Relaxed structures from a DFT study of an O vacancy near the interface of amorphous HfO2 on amorphous InGa3Zn2O8

They can include metastable forms and reference structures, such as a clean host or a free molecule. Learned potentials proposed many of the starting structures, and made any amorphous part.

A reaction's end (Ga30H2Hf40In10O159Zn20), relaxed in r2SCAN:
261
Lattice="11 0 0 0 11 0 0 0 25.96" pbc="T T T"
H 3.724 1.086 0.11
Ga 0.891 4.845 0.154
O 0.635 1.339 0.431
Ga 1.809 9.355 0.571
O 4.516 5.702 0.693
O 3.295 8.256 0.8
Zn 4.718 2.05 0.895
O 10.299 5.868 0.921
O 0.326 8.241 0.929
H 4.698 10.325 0.889
In 9.782 2.416 1.107
O 7.679 9.934 1.317
Zn 7.3 0.835 1.718
O 1.81 5.51 1.656
O 7.18 5.824 1.672
Zn 7.061 7.913 1.76
In 9.777 9.755 1.843
Zn 5.665 4.599 2.01
O 1.2 10.394 2.001
O 6.165 2.633 2.066
Ga 1.446 1.296 2.175
O 3.191 2.019 2.296
Ga 0.497 6.789 2.26
Ga 4.668 9.748 2.314
O 0.612 3.029 2.431
In 3.457 6.744 2.402
O 8.962 7.733 2.369
O 9.354 0.819 2.473
O 8.892 3.715 2.525
Ga 8.884 5.61 2.521
Zn 2.625 3.841 2.744
O 5.242 8.012 2.884
O 5.862 0.117 3.097
O 1.732 7.84 3.144
O 4.237 4.92 3.375
Zn 7.478 2.941 3.541
O 10.582 5.799 3.545
O 3.452 10.128 3.63
Zn 4.121 1.037 3.767
Ga 1.576 9.645 3.756
Ga 0.172 4.083 3.919
O 10.294 9.602 3.978
O 1.192 0.731 4.117
O 8.166 5.997 4.297
In 10.104 0.773 4.509
In 9.036 7.915 4.509
O 1.902 4.318 4.594
Ga 6.803 10.616 4.575
O 7.067 8.83 4.74
Ga 5.411 7.817 4.758
O 3.496 6.918 4.905
O 8.079 0.906 5.025
O 10.247 2.961 5.044
O 6.607 3.504 5.1
Ga 3.49 5.064 5.183
O 3.687 1.973 5.328
Ga 7.22 5.138 5.566
O 1.617 9.282 5.612
O 5.89 6.372 5.754
O 5.889 0.225 6.049
In 1.915 1.214 6.056
Zn 5.068 2.888 6.221
Ga 2.771 8.016 6.177
O 4.59 8.657 6.412
O 9.73 7.876 6.467
O 10.826 0.303 6.582
Zn 0.003 9.299 6.685
Ga 7.488 1.105 6.82
Ga 10.449 3.376 6.817
O 4.079 4.522 6.865
Ga 4.756 10.352 7.164
O 1.065 2.642 7.327
O 10.539 5.126 7.311
O 7.944 5.161 7.287
Zn 5.678 7.193 7.446
O 3.038 10.975 7.418
O 6.327 2.321 7.604
O 9.103 2.289 7.597
Ga 9.126 6.59 7.636
O 2.039 7.41 7.747
O 8.321 10.732 7.837
Ga 9.948 0.594 8.238
Zn 0.937 5.854 8.296
O 7.418 7.619 8.26
In 7.71 3.59 8.696
O 0.388 9.798 8.676
O 5.78 10.381 8.679
Ga 4.211 4.646 8.801
O 4.555 6.626 8.914
Ga 7.459 9.391 8.894
Ga 2.195 10.303 8.919
Zn 1.774 2.64 9.032
Zn 5.47 1.529 9.206
O 3.776 2.847 9.162
O 10.207 6.882 9.225
Ga 2.861 7.365 9.482
O 6.022 4.594 9.621
O 2.374 5.441 9.62
O 3.467 9.153 9.597
O 1.953 0.754 9.975
Ga 10.725 8.669 10.033
O 9.924 0.986 10.065
O 7.196 2.017 10.09
In 6.331 6.617 10.221
O 8.956 9.3 10.162
O 8.877 4.143 10.455
O 6.439 8.802 10.517
O 1.342 7.821 10.62
Ga 9.564 5.857 10.692
Ga 4.885 9.884 10.674
O 4.853 0.71 10.82
O 1.133 3.119 10.768
Ga 8.319 0.903 11.03
Zn 0.508 0.43 11.166
In 3.305 1.978 11.224
O 8.155 6.83 11.219
Ga 1.842 4.777 11.429
Zn 7.196 3.445 11.534
O 3.542 4.004 11.706
O 10.985 5.311 11.695
Ga 7.965 8.773 11.72
O 5.051 6.685 11.873
O 0.091 9.594 11.88
In 10.251 3.134 12.017
O 7.714 10.65 12.23
O 4.524 9.376 12.393
O 8.316 2.089 12.513
Ga 4.722 5.061 12.534
Ga 1.13 8.029 12.51
O 10.929 1.278 12.816
O 2.113 6.31 12.839
O 2.75 0.902 12.915
O 6.25 4.15 12.959
Zn 5.68 8.055 13.194
O 1.27 3.701 13.326
O 10.579 7.388 13.408
O 7.585 8.216 13.412
Zn 10.34 10.398 13.471
Zn 3.446 10.209 13.63
O 9.694 4.192 13.811
Hf 0.247 5.504 13.876
Hf 7.394 0.798 14.083
Hf 1.508 1.909 14.1
O 2.094 8.611 14.07
O 4.309 5.23 14.386
Zn 8.901 7.389 14.551
O 5.695 2.023 14.677
Hf 3.172 6.905 14.714
O 8.907 10.669 14.747
Hf 5.781 4.017 15.018
O 4.903 7.938 14.97
O 0.535 10.841 15.051
O 8.419 2.128 15.344
O 6.101 10.611 15.251
O 1.658 5.644 15.377
O 2.97 2.399 15.484
O 3.292 10.557 15.527
O 7.366 5.06 15.579
O 10.076 5.937 15.621
O 0.299 2.265 15.72
Hf 9.165 4.051 15.822
Hf 9.914 0.855 16.108
Hf 4.579 0.986 16.092
Hf 1.547 9.463 16.137
O 7.926 7.842 16.175
Hf 6.157 8.863 16.409
O 2.675 7.664 16.596
O 10.975 8.113 16.686
O 5.407 3.963 16.993
Hf 1.805 3.001 17.131
O 10.959 4.135 17.089
Hf 0.686 6.218 17.084
O 5.465 7.203 17.545
O 10.124 10.387 17.492
O 5.945 1.228 17.575
O 8.441 4.281 17.722
Hf 9.126 8.5 17.729
Hf 6.863 5.653 17.765
O 9.492 1.839 17.885
O 3.488 1.886 17.863
O 4.931 9.736 17.898
O 7.49 9.718 17.863
O 2.133 10.073 17.887
O 2.188 4.824 18.013
Hf 3.672 8.096 18.413
O 1.031 1.764 18.51
O 8.239 6.857 18.684
Hf 5.271 2.871 18.756
Hf 10.046 3.651 18.916
O 10.751 5.772 18.921
O 1.639 7.513 18.969
Hf 10.046 0.413 19.249
Hf 6.385 10.957 19.173
Hf 2.665 0.506 19.284
O 6.066 4.8 19.378
O 10.127 8.457 19.531
O 3.822 6.482 19.651
O 6.899 2.123 19.773
O 4.621 0.95 19.949
Hf 1.774 5.615 19.913
O 3.24 9.429 20.071
O 8.323 10.82 20.098
O 0.751 10.794 20.18
O 0.726 3.888 20.329
O 8.857 4.535 20.282
O 4.146 3.478 20.359
Hf 9.45 6.517 20.448
O 9.861 2.076 20.458
Hf 0.969 8.776 20.476
O 6.097 9.743 20.876
O 2.355 1.599 21.071
Hf 4.751 5.345 21.129
Hf 7.605 3.251 21.276
O 0.395 6.822 21.269
O 8.024 7.691 21.304
Hf 0.563 2.265 21.531
O 2.648 5.623 21.727
Hf 4.353 9.04 21.847
Hf 8.018 9.639 21.78
Hf 4.207 2.053 21.924
O 6.649 4.915 21.941
O 10.172 9.471 21.926
O 5.275 7.189 21.99
O 2.271 8.473 22.132
O 6.229 2.13 22.502
O 9.144 5.742 22.495
O 4.245 10.985 22.47
O 4.266 4.009 22.812
O 8.727 2.798 22.906
Hf 7.223 6.678 22.944
O 0.511 3.445 23.13
Hf 1.623 6.799 23.054
O 0.395 0.911 23.258
O 7.114 8.723 23.453
O 8.545 10.809 23.467
Hf 10.531 10.171 23.705
O 3.127 1.78 23.796
Hf 9.708 4.354 23.827
O 0.371 8.282 24.016
O 4.278 8.97 24.001
O 3.104 6.354 24.347
Hf 7.153 2.218 24.395
O 5.782 5.971 24.42
O 0.314 5.814 24.486
Hf 3.953 10.964 24.456
Hf 1.306 2.137 24.686
Hf 4.154 4.502 24.702
O 8.439 6.689 24.743
O 6.004 0.321 24.839
O 8.069 3.972 24.989
O 2.067 10.408 25.064
Hf 7.438 9.9 25.153
O 5.506 3.109 25.295
Hf 4.585 7.481 25.322
Hf 10.179 7.37 25.38
O 9.509 9.416 25.438
O 10.699 3.492 25.518
O 2.358 3.804 25.452
Zn 7.191 5.494 25.76
O 8.214 1.332 25.915
O 6.284 8.323 25.949
